Relaxed surfaces of BiAlB2O6 (R-3)

Miller indices refer to the conventional cell with roughly a = 4.8 Å, c = 15.6 Å. A slab's termination, or an adsorbate's site, needn't be the most stable one. Unless it was free, the lattice is the bulk crystal's, which may come from another functional.

A (10-14) slab (4 Al, 8 B, 4 Bi and 24 O atoms), relaxed in r2SCAN:
40
Lattice="4.7766 0 0 0 7.55 0 0 0 24.9424" pbc="T T F"
O 4.417 6.881 7.544
O 1.049 3.297 7.712
B 0.069 0.496 8.096
O 1.437 0.732 8.231
O 3.53 3.888 8.244
Bi 2.503 5.998 8.185
B 0.141 3.986 8.433
Al 2.386 2.351 8.462
O 3.944 1.373 8.695
O 0.588 4.89 9.382
O 1.982 2.524 10.26
O 3.215 6.311 10.33
Bi 4.707 1.484 11.029
B 2.419 3.567 11.05
O 1.001 6.924 11.025
Al 0.025 5.295 11.071
O 3.767 3.731 11.204
B 2.36 7.018 11.17
O 1.545 4.332 11.784
O 2.899 0.342 12.077
O 4.265 5.692 12.866
O 0.844 1.702 13.158
O 3.398 2.303 13.738
B 0.028 6.566 13.772
Al 2.363 0.739 13.871
B 4.746 2.467 13.893
Bi 2.458 4.55 13.913
O 1.387 6.661 13.918
O 3.95 7.274 14.613
O 0.406 3.51 14.682
O 1.8 1.144 15.56
O 3.221 4.662 16.248
B 2.247 2.049 16.51
Al 0.002 3.683 16.48
O 3.634 2.147 16.699
O 0.952 5.302 16.712
Bi 4.662 0.037 16.757
B 2.319 5.538 16.847
O 1.339 2.738 17.23
O 2.748 6.704 17.399

A (10-17) slab (12 Al, 24 B, 12 Bi and 72 O atoms), relaxed in r2SCAN:
120
Lattice="9.5531 0 0 -2.3883 10.9428 0 0 0 26.1539" pbc="T T F"
O 5.88 8.157 7.432
O 1.062 8.162 7.579
Bi -2.162 10.597 7.584
O -1.278 8.639 7.683
B 0.105 9.006 7.879
B 4.904 8.956 7.945
O 3.597 8.732 7.957
O 4.445 4.223 8.195
O -0.385 4.273 8.273
O 0.147 10.316 8.315
Al 7.14 7.335 8.437
Al 2.439 7.436 8.441
B 4.838 5.483 8.52
O 5.448 10.182 8.542
B 0.056 5.527 8.563
O 1.424 5.805 8.599
O 6.206 5.762 8.572
O 3.926 6.402 8.975
O -0.852 6.497 8.988
Bi 2.532 3.706 9.14
Bi 7.2 3.645 9.151
O 0.855 0.888 9.305
O 5.739 0.899 9.36
O 3.468 1.646 9.703
O 8.222 1.638 9.779
B 0.015 1.807 9.925
B 4.857 1.766 9.866
Al 2.453 0.094 10.078
O 2.066 8.008 10.145
O 6.721 8.064 10.08
Al 7.148 0.102 10.161
O 5.306 2.9 10.541
B 2.458 9.293 10.486
O 0.564 2.86 10.556
B 7.183 9.275 10.571
O -1.021 9.484 10.572
O 3.793 9.516 10.688
O 1.522 10.205 10.854
O 7.965 4.453 11.137
Bi -0.033 7.34 11.142
Bi 4.666 7.316 11.138
O 6.317 10.21 11.079
O 3.201 4.457 11.164
O 0.989 5.236 11.645
O 5.768 5.254 11.652
O 1.953 0.803 11.817
B 2.343 5.364 11.782
B 7.128 5.377 11.762
O 6.689 0.827 11.927
Al 0.006 3.665 12.104
Al 4.79 3.669 12.118
B 2.405 1.941 12.422
O 2.883 6.438 12.437
O 7.689 6.452 12.404
B 7.161 1.986 12.472
O 3.755 2.141 12.63
O 8.515 2.173 12.612
O 1.522 2.85 12.992
O 6.304 2.921 13.02
Bi 2.392 10.933 13.036
Bi -0.004 0.016 13.117
O 5.637 8.028 13.134
O 0.866 8.1 13.162
O -1.367 8.808 13.524
O 3.426 8.776 13.542
O -0.495 4.512 13.717
O 4.253 4.497 13.75
B -0.016 9.009 13.732
B 4.78 8.963 13.682
Al 2.382 7.284 14.049
Al 7.151 7.28 14.036
O 5.252 10.123 14.227
O 0.435 10.146 14.337
B 0.046 5.585 14.372
B 4.813 5.572 14.392
O 1.399 5.714 14.509
O 6.173 5.695 14.502
Bi 2.421 3.609 15.011
Bi 7.276 3.634 15.016
O -0.813 6.492 14.99
O 3.976 6.496 15.017
O 5.625 0.739 15.074
O 0.867 0.745 15.3
O 8.149 1.433 15.466
O 3.409 1.466 15.582
B 4.759 1.674 15.583
O 6.636 8.049 15.613
O 1.825 8.089 15.598
B -0.07 1.656 15.667
O 0.322 2.942 16.009
Al 4.793 10.848 15.993
O 5.22 2.886 16.073
Al -0.065 10.856 16.075
B 2.373 9.142 16.229
B 7.084 9.183 16.288
O 3.719 9.312 16.374
O -1.08 9.303 16.451
O 1.534 10.061 16.849
O 6.203 10.05 16.793
Bi -0.143 7.244 17.014
Bi 4.741 7.304 17.003
O 3.24 4.453 17.166
O 8.016 4.547 17.179
O 6.493 0.767 17.612
O 0.965 5.144 17.555
O 5.736 5.188 17.582
B 2.332 5.423 17.591
B 7.103 5.467 17.634
Al -0.051 3.513 17.712
Al 4.801 3.615 17.717
O 2.241 0.633 17.839
O 2.773 6.676 17.881
O 7.497 6.727 17.959
B 7.037 1.994 18.209
O 8.345 2.217 18.197
B 2.283 1.944 18.275
O 3.666 2.311 18.471
Bi 4.55 0.353 18.57
O 1.326 2.787 18.575
O 6.061 2.792 18.722
